Relaxed structures from a DFT study of interstitial H in amorphous In-Ga oxide (In:Ga = 1:1)

They can include metastable forms and reference structures, such as a clean host or a free molecule. Learned potentials proposed many of the starting structures, and made any amorphous part.

A periodic cell (Ga36In36O108), relaxed in r2SCAN:
180
Lattice="13.1634 0 0 0 13.1634 0 0 0 13.1634" pbc="T T T"
O 5.617 9.078 0.011
In 8.742 6.671 0.158
O 11.69 10.564 0.154
In 0.69 10.103 0.331
O 11.828 3.092 0.374
Ga 8.578 12.142 0.471
Ga 2.15 0.373 0.586
O 7.686 4.971 0.687
O 6.723 12.503 0.737
O 2.573 9.204 0.755
O 10.416 5.47 0.918
O 10.181 0.024 1.002
O 10.317 8.088 0.95
O 6.096 2.663 1.102
O 1.549 11.926 1.087
O 3.894 0.713 1.182
O 1.188 1.822 1.225
O 9.385 2.758 1.355
Ga 5.354 5.462 1.554
Ga 4.371 2.44 1.681
O 3.866 4.265 1.698
In 4.859 11.983 1.744
In 2.69 7.408 1.814
Ga 5.927 8.567 1.768
O 9.169 11.023 1.837
Ga 10.895 3.755 1.921
O 4.747 7.181 2.006
O 7.582 7.678 1.979
Ga 11.091 6.701 2.223
In 11.298 11.445 2.174
O 0.033 10.09 2.336
Ga 9.751 1.053 2.485
In 7.637 3.383 2.546
In 9.066 9.157 2.543
O 5.798 10.227 2.545
O 1.772 5.732 2.605
O 7.973 1.24 2.809
O 12.78 12.745 2.797
O 11.779 5.04 2.991
O 6.475 5.194 3.004
Ga 1.209 11.774 2.992
In 0.182 1.571 3.076
O 11.218 2.197 3.075
Ga 2.68 4.134 3.191
O 12.607 7.412 3.21
O 3.177 11.493 3.275
O 3.846 2.397 3.448
Ga 7.935 6.314 3.486
O 9.75 7.331 3.463
Ga 0.247 5.65 3.592
O 0.972 3.491 3.718
O 9.056 4.772 3.713
O 2.317 8.483 3.706
Ga 0.484 8.945 3.735
O 5.509 12.708 3.797
O 10.686 10.051 3.894
O 10.222 12.931 3.869
O 1.709 0.366 4.211
O 7.825 9.64 4.248
Ga 6.286 10.864 4.288
In 3.744 0.44 4.517
O 6.639 2.864 4.492
O 1.057 10.645 4.544
In 7.161 0.761 4.629
Ga 2.991 10.092 4.557
O 3.618 4.707 4.679
Ga 4.939 3.428 4.964
In 10.952 8.264 5.043
In 10.835 1.41 5.121
In 9.522 11.389 5.127
O 7.494 7.094 5.178
O 4.82 9.956 5.174
O 12.823 1.506 5.258
O 7.529 11.937 5.263
Ga 9.946 4.947 5.378
O 0.796 5.575 5.407
O 8.946 1.792 5.651
O 12.948 8.521 5.659
In 0.277 3.489 5.806
Ga 8.009 8.77 5.845
O 4.491 1.895 5.899
O 11.173 3.598 5.903
O 11.024 6.388 5.936
Ga 1.127 0.486 6.04
In 2.962 5.823 6.28
O 4.72 6.972 6.343
O 9.672 9.436 6.439
O 5.731 4.46 6.488
O 8.461 4.97 6.508
Ga 6.771 6.029 6.519
Ga 4.907 8.737 6.591
O 2.562 10.037 6.551
In 0.486 10.296 6.554
In 7.466 3.164 6.703
O 0.077 12.315 6.727
O 2.944 13.021 6.693
O 6.994 1.06 6.78
O 10.178 12.781 6.817
O 1.477 2.158 6.915
In 12.903 6.578 6.999
O 6.726 9.054 7.072
Ga 8.896 0.866 7.425
In 3.434 1.869 7.642
O 1.766 6.919 7.656
O 3.183 4.298 7.823
O 13.061 4.415 7.814
In 3.56 11.369 7.847
O 5.656 11.654 7.898
In 11.151 3.459 8.057
Ga 6.295 0.144 8.174
O 9.231 2.586 8.17
In 11.84 12.588 8.208
O 6.612 6.341 8.343
O 4.46 9.411 8.285
O 12.306 10.219 8.275
Ga 6.533 10.146 8.61
O 11.781 1.549 8.663
In 5.064 4.942 8.662
O 6.774 3.449 8.845
O 12.229 7.395 8.806
In 10.129 9.751 8.753
O 5.051 1.237 8.902
O 7.942 0.336 9.004
O 9.418 7.787 9.011
In 1.349 3.621 9.127
O 8.247 10.542 9.105
O 10.364 4.944 9.294
Ga 2.195 6.63 9.4
O 2.49 1.939 9.531
Ga 10.757 6.697 9.646
O 4.044 6.682 9.719
O 10.52 11.816 9.706
O 0.234 12.911 9.702
In 8.636 3.707 9.912
Ga 4.497 8.445 9.875
In 13.078 9.088 9.924
O 3.261 12.019 9.89
In 7.682 7.157 9.956
O 6.325 8.803 10.03
Ga 5.786 2.441 10.111
Ga 12.557 1.304 10.334
O 4.588 3.82 10.426
O 1.899 5.145 10.421
In 8.478 12.207 10.476
O 1.289 7.737 10.562
Ga 1.599 12.213 10.684
O 0.105 2.894 10.811
O 6.281 11.506 10.764
O 11.226 9.409 10.863
O 7.816 5.346 10.99
O 3.586 9.448 11.009
Ga 3.17 1.786 11.208
Ga 4.644 12.193 11.211
O 0.598 10.766 11.324
O 10.031 3.251 11.399
O 4.886 0.951 11.494
O 7.002 2.774 11.522
O 10.817 6.764 11.533
In 11.59 11.549 11.513
O 11.641 0.487 11.707
In 7.073 9.775 11.85
O 2.05 0.407 11.891
In 3.506 4.996 11.875
O 8.137 7.986 11.895
O 8.491 0.465 12.174
In 11.23 4.77 12.16
Ga 0.929 6.794 12.187
O 8.782 10.96 12.168
Ga 6.836 4.468 12.317
O 2.776 3.082 12.451
Ga 11.254 8.521 12.54
O 0.054 5.223 12.568
In 10.231 1.677 12.741
Ga 3.882 9.66 12.75
O 5.316 5.375 12.828
In 6.61 1.162 12.915
In 0.688 3.213 12.864
O 13.056 8.168 12.895
O 4.13 11.512 12.871
O 2.561 6.523 12.972
